Relaxed structures from a DFT study of cyclo[C(CH2CH3)(O)CHCHCHCHCH] adsorbed on Mo(110)

They can include metastable forms and reference structures, such as a clean host or a free molecule. Learned potentials proposed many of the starting structures, and made any amorphous part.

A slab (C8H10Mo64O), relaxed in rev-vdW-DF2 with the first 32 atoms held:
83
Lattice="10.9074 0 0 -3.6358 10.2836 0 0 0 25" pbc="T T F"
Mo 0 0 6
Mo 2.727 0 6
Mo 5.454 0 6
Mo 8.181 0 6
Mo -0.909 2.571 6
Mo 1.818 2.571 6
Mo 4.545 2.571 6
Mo 7.272 2.571 6
Mo -1.818 5.142 6
Mo 0.909 5.142 6
Mo 3.636 5.142 6
Mo 6.363 5.142 6
Mo -2.727 7.713 6
Mo 0 7.713 6
Mo 2.727 7.713 6
Mo 5.454 7.713 6
Mo 0.909 1.285 8.226
Mo 3.636 1.285 8.226
Mo 6.363 1.285 8.226
Mo 9.089 1.285 8.226
Mo 0 3.856 8.226
Mo 2.727 3.856 8.226
Mo 5.454 3.856 8.226
Mo 8.181 3.856 8.226
Mo -0.909 6.427 8.226
Mo 1.818 6.427 8.226
Mo 4.545 6.427 8.226
Mo 7.272 6.427 8.226
Mo -1.818 8.998 8.226
Mo 0.909 8.998 8.226
Mo 3.636 8.998 8.226
Mo 6.363 8.998 8.226
Mo 0.926 5.148 10.411
Mo 3.636 5.14 10.441
Mo 0.007 0 10.467
Mo 2.713 0.011 10.456
Mo 5.456 0.004 10.469
Mo 1.792 2.59 10.479
Mo 4.532 2.567 10.456
Mo 7.267 2.558 10.455
Mo 9.978 2.583 10.485
Mo -1.813 5.148 10.473
Mo 6.366 5.134 10.461
Mo -2.722 7.719 10.483
Mo 0.003 7.74 10.45
Mo 2.731 7.716 10.463
Mo 5.463 7.705 10.467
Mo 4.559 10.274 10.466
Mo 0.949 1.209 12.593
Mo 3.63 1.267 12.616
Mo 6.343 1.276 12.576
Mo 9.118 1.266 12.615
Mo 5.383 3.844 12.569
Mo 2.704 3.865 12.594
Mo -0.81 6.4 12.556
Mo 1.862 6.432 12.566
Mo 4.571 6.42 12.601
Mo 0.913 9.028 12.574
Mo 3.63 9.012 12.617
Mo 6.301 9.027 12.608
Mo 8.118 3.827 12.735
Mo 7.209 6.376 12.701
Mo -1.864 8.982 12.678
Mo -0.007 3.935 12.791
O -2.108 7.167 14.016
C 7.871 5.105 14.734
C -0.514 5.394 14.715
C 9.353 3.117 14.853
C 8.041 3.682 14.948
C -0.364 3.943 14.936
C -1.875 6.037 15.026
H 9.462 2.058 15.136
H 6.906 5.499 15.097
H 0.314 5.966 15.156
H 7.221 3.067 15.321
H 0.493 3.571 15.503
C -1.922 6.706 16.398
H -1.126 7.471 16.425
H 8.024 7.244 16.47
H -0.8 5.204 17.519
H 8.346 4.969 17.555
C -1.766 5.727 17.56
H -1.818 6.264 18.517

A slab (C8H10Mo64O), relaxed in rev-vdW-DF2 with the first 32 atoms held:
83
Lattice="10.9074 0 0 -3.6358 10.2836 0 0 0 25" pbc="T T F"
Mo 0 0 6
Mo 2.727 0 6
Mo 5.454 0 6
Mo 8.181 0 6
Mo -0.909 2.571 6
Mo 1.818 2.571 6
Mo 4.545 2.571 6
Mo 7.272 2.571 6
Mo -1.818 5.142 6
Mo 0.909 5.142 6
Mo 3.636 5.142 6
Mo 6.363 5.142 6
Mo -2.727 7.713 6
Mo 0 7.713 6
Mo 2.727 7.713 6
Mo 5.454 7.713 6
Mo 0.909 1.285 8.226
Mo 3.636 1.285 8.226
Mo 6.363 1.285 8.226
Mo 9.089 1.285 8.226
Mo 0 3.856 8.226
Mo 2.727 3.856 8.226
Mo 5.454 3.856 8.226
Mo 8.181 3.856 8.226
Mo -0.909 6.427 8.226
Mo 1.818 6.427 8.226
Mo 4.545 6.427 8.226
Mo 7.272 6.427 8.226
Mo -1.818 8.998 8.226
Mo 0.909 8.998 8.226
Mo 3.636 8.998 8.226
Mo 6.363 8.998 8.226
Mo 5.455 0.031 10.44
Mo 4.549 2.589 10.447
Mo -0.022 7.703 10.447
Mo 8.166 7.691 10.422
Mo 2.74 0.009 10.504
Mo -0.892 2.558 10.461
Mo 1.833 2.555 10.488
Mo 7.283 2.574 10.471
Mo 0.907 5.14 10.46
Mo 3.62 5.144 10.472
Mo 6.354 5.14 10.468
Mo 9.088 5.119 10.453
Mo 2.705 7.721 10.469
Mo 5.444 7.714 10.454
Mo -3.62 10.273 10.474
Mo 4.557 10.281 10.456
Mo 6.382 1.321 12.551
Mo 9.145 1.268 12.612
Mo 0.022 3.849 12.596
Mo 2.73 3.904 12.595
Mo 5.456 3.86 12.596
Mo 8.195 3.857 12.594
Mo -0.936 6.412 12.593
Mo 1.827 6.446 12.631
Mo 4.535 6.438 12.614
Mo 7.216 6.412 12.571
Mo -1.893 8.897 12.649
Mo 3.669 9.002 12.606
Mo 6.335 8.989 12.617
Mo 0.894 1.322 12.709
Mo 3.668 1.304 12.7
Mo 0.986 9.067 12.698
O 2.283 1.208 14.29
C -0.872 7.847 14.57
C 0.608 7.793 14.621
C 0.619 10.257 14.726
C -1.609 9.093 14.827
H -1.377 6.929 14.934
C 1.341 9.004 14.881
H 1.064 6.841 14.957
C 2.786 0.079 15.135
H 4.836 0.846 15.069
H 2.34 8.963 15.321
H -2.54 8.973 15.392
C 2.598 0.554 16.581
H 1.52 0.745 16.726
H 3.108 1.526 16.687
H -1.026 8.871 17.532
H 0.558 9.678 17.519
C -0.524 9.846 17.623
H -0.708 10.225 18.637

A slab (C8H10Mo64O), relaxed in rev-vdW-DF2 with the first 32 atoms held:
83
Lattice="10.9074 0 0 -3.6358 10.2836 0 0 0 25" pbc="T T F"
Mo 0 0 6
Mo 2.727 0 6
Mo 5.454 0 6
Mo 8.181 0 6
Mo -0.909 2.571 6
Mo 1.818 2.571 6
Mo 4.545 2.571 6
Mo 7.272 2.571 6
Mo -1.818 5.142 6
Mo 0.909 5.142 6
Mo 3.636 5.142 6
Mo 6.363 5.142 6
Mo -2.727 7.713 6
Mo 0 7.713 6
Mo 2.727 7.713 6
Mo 5.454 7.713 6
Mo 0.909 1.285 8.226
Mo 3.636 1.285 8.226
Mo 6.363 1.285 8.226
Mo 9.089 1.285 8.226
Mo 0 3.856 8.226
Mo 2.727 3.856 8.226
Mo 5.454 3.856 8.226
Mo 8.181 3.856 8.226
Mo -0.909 6.427 8.226
Mo 1.818 6.427 8.226
Mo 4.545 6.427 8.226
Mo 7.272 6.427 8.226
Mo -1.818 8.998 8.226
Mo 0.909 8.998 8.226
Mo 3.636 8.998 8.226
Mo 6.363 8.998 8.226
Mo 5.461 0.02 10.439
Mo 8.173 0.007 10.43
Mo 4.561 2.591 10.441
Mo 0.007 0 10.473
Mo 2.748 0.016 10.466
Mo -0.888 2.562 10.481
Mo 1.83 2.582 10.455
Mo 7.283 2.571 10.47
Mo -1.815 5.137 10.483
Mo 0.906 5.14 10.454
Mo 3.64 5.147 10.463
Mo 6.366 5.125 10.454
Mo 0 7.71 10.476
Mo 2.713 7.727 10.465
Mo 5.457 7.708 10.475
Mo 8.177 7.695 10.455
Mo 3.607 1.235 12.643
Mo 6.396 1.28 12.575
Mo 9.095 1.26 12.598
Mo 0.029 3.822 12.614
Mo 2.704 3.864 12.59
Mo 5.462 3.85 12.593
Mo 8.159 3.913 12.631
Mo 1.852 6.397 12.607
Mo 4.54 6.413 12.592
Mo -1.851 8.937 12.567
Mo 3.627 8.991 12.603
Mo 6.245 9.049 12.605
Mo 0.947 1.229 12.738
Mo -0.802 6.401 12.653
Mo 7.31 6.372 12.669
Mo 0.941 9.019 12.741
O 7.548 8.114 14
C -0.981 8.096 14.512
C -2.311 10.221 14.625
C 3.841 0.016 14.791
C 2.56 0.721 14.756
H -0.929 7.023 14.838
C 0.255 8.848 14.835
C -2.321 8.719 14.947
H 0.421 0.423 15.039
H 4.66 0.54 15.29
H 2.516 1.65 15.332
H 1.021 8.381 15.461
H 8.026 7.265 16.41
C -2.801 8.364 16.354
H 7.087 8.771 16.466
H -0.878 8.462 17.385
H -1.788 9.989 17.403
C -1.886 8.895 17.455
H -2.295 8.64 18.442

A slab (C8H10Mo64O), relaxed in rev-vdW-DF2 with the first 32 atoms held:
83
Lattice="10.9074 0 0 -3.6358 10.2836 0 0 0 25" pbc="T T F"
Mo 0 0 6
Mo 2.727 0 6
Mo 5.454 0 6
Mo 8.181 0 6
Mo -0.909 2.571 6
Mo 1.818 2.571 6
Mo 4.545 2.571 6
Mo 7.272 2.571 6
Mo -1.818 5.142 6
Mo 0.909 5.142 6
Mo 3.636 5.142 6
Mo 6.363 5.142 6
Mo -2.727 7.713 6
Mo 0 7.713 6
Mo 2.727 7.713 6
Mo 5.454 7.713 6
Mo 0.909 1.285 8.226
Mo 3.636 1.285 8.226
Mo 6.363 1.285 8.226
Mo 9.089 1.285 8.226
Mo 0 3.856 8.226
Mo 2.727 3.856 8.226
Mo 5.454 3.856 8.226
Mo 8.181 3.856 8.226
Mo -0.909 6.427 8.226
Mo 1.818 6.427 8.226
Mo 4.545 6.427 8.226
Mo 7.272 6.427 8.226
Mo -1.818 8.998 8.226
Mo 0.909 8.998 8.226
Mo 3.636 8.998 8.226
Mo 6.363 8.998 8.226
Mo 2.755 0.012 10.441
Mo 5.47 0.01 10.447
Mo 9.074 5.121 10.422
Mo 8.179 7.69 10.447
Mo -0.905 2.563 10.454
Mo 1.811 2.582 10.456
Mo 4.544 2.583 10.471
Mo 7.273 2.562 10.468
Mo 6.342 5.133 10.454
Mo 0.894 5.153 10.473
Mo 3.618 5.153 10.461
Mo 0.004 7.729 10.504
Mo 2.707 7.721 10.488
Mo 5.453 7.71 10.46
Mo -3.62 10.266 10.47
Mo 4.552 10.27 10.472
Mo 0.902 1.32 12.605
Mo 3.663 1.316 12.55
Mo 6.366 1.29 12.596
Mo 9.102 1.281 12.615
Mo 0.002 3.828 12.616
Mo 8.185 3.8 12.571
Mo 2.691 3.904 12.612
Mo 5.45 3.87 12.595
Mo -0.977 6.325 12.645
Mo 4.531 6.447 12.596
Mo 7.265 6.395 12.592
Mo 3.68 9.018 12.595
Mo 6.375 9.015 12.631
Mo 1.857 6.426 12.708
Mo 0.918 9.036 12.699
Mo -1.779 9.094 12.702
O 1.293 7.699 14.29
C -2.306 6.95 14.562
C -2.848 8.327 14.628
C -0.528 9.143 14.723
C -0.888 6.659 14.822
H 7.899 6.166 14.916
C -1.946 9.415 14.89
H 7.009 8.438 14.961
C 0.061 7.793 15.136
H 0.109 9.979 15.057
H 1.326 0.064 15.327
H -0.704 5.734 15.377
H 2.21 6.423 16.342
C 0.553 7.81 16.59
H 1.179 8.71 16.715
H 0.735 5.661 16.982
C 1.348 6.574 17.007
H -0.334 7.943 17.235
H 1.724 6.689 18.034

A slab (C8H10Mo64O), relaxed in rev-vdW-DF2 with the first 32 atoms held:
83
Lattice="10.9074 0 0 -3.6358 10.2836 0 0 0 25" pbc="T T F"
Mo 0 0 6
Mo 2.727 0 6
Mo 5.454 0 6
Mo 8.181 0 6
Mo -0.909 2.571 6
Mo 1.818 2.571 6
Mo 4.545 2.571 6
Mo 7.272 2.571 6
Mo -1.818 5.142 6
Mo 0.909 5.142 6
Mo 3.636 5.142 6
Mo 6.363 5.142 6
Mo -2.727 7.713 6
Mo 0 7.713 6
Mo 2.727 7.713 6
Mo 5.454 7.713 6
Mo 0.909 1.285 8.226
Mo 3.636 1.285 8.226
Mo 6.363 1.285 8.226
Mo 9.089 1.285 8.226
Mo 0 3.856 8.226
Mo 2.727 3.856 8.226
Mo 5.454 3.856 8.226
Mo 8.181 3.856 8.226
Mo -0.909 6.427 8.226
Mo 1.818 6.427 8.226
Mo 4.545 6.427 8.226
Mo 7.272 6.427 8.226
Mo -1.818 8.998 8.226
Mo 0.909 8.998 8.226
Mo 3.636 8.998 8.226
Mo 6.363 8.998 8.226
Mo 4.536 2.577 10.417
Mo 7.278 2.585 10.446
Mo 6.37 5.145 10.45
Mo -0.909 10.276 10.45
Mo 1.808 10.273 10.447
Mo -0.001 0.009 10.469
Mo 8.18 0.001 10.477
Mo -0.896 2.567 10.46
Mo 1.827 2.565 10.476
Mo -1.806 5.141 10.47
Mo 0.917 5.136 10.467
Mo 3.644 5.135 10.475
Mo -2.727 7.713 10.468
Mo 0.005 7.702 10.471
Mo 2.735 7.702 10.46
Mo 5.445 7.711 10.469
Mo 6.347 1.295 12.538
Mo 0.862 1.272 12.606
Mo 0.003 3.837 12.622
Mo 2.695 3.881 12.621
Mo 8.197 3.86 12.596
Mo -0.893 6.416 12.605
Mo 1.838 6.431 12.621
Mo 7.277 6.429 12.599
Mo 4.543 6.477 12.606
Mo -1.817 8.993 12.6
Mo 0.91 8.982 12.596
Mo 6.421 8.957 12.618
Mo 9.113 1.221 12.665
Mo 3.675 1.286 12.679
Mo 5.465 3.821 12.679
Mo 3.705 8.997 12.667
O 7.47 0.508 14.117
C 5.037 0.689 14.583
C 6.498 2.747 14.579
C 4.027 2.953 14.771
C 3.874 1.518 14.869
H 7.462 3.192 14.897
C 5.331 3.568 14.87
H 1.309 9.92 14.919
C 6.428 1.251 14.959
H 3.164 3.566 15.09
H 3.002 1.096 15.372
H 5.442 4.536 15.365
H 8.945 0.926 16.212
C 6.776 0.958 16.423
H 3.02 10.154 16.567
C 8.177 1.39 16.848
H 8.306 2.481 16.799
H 6.006 1.454 17.039
H 8.366 1.083 17.886
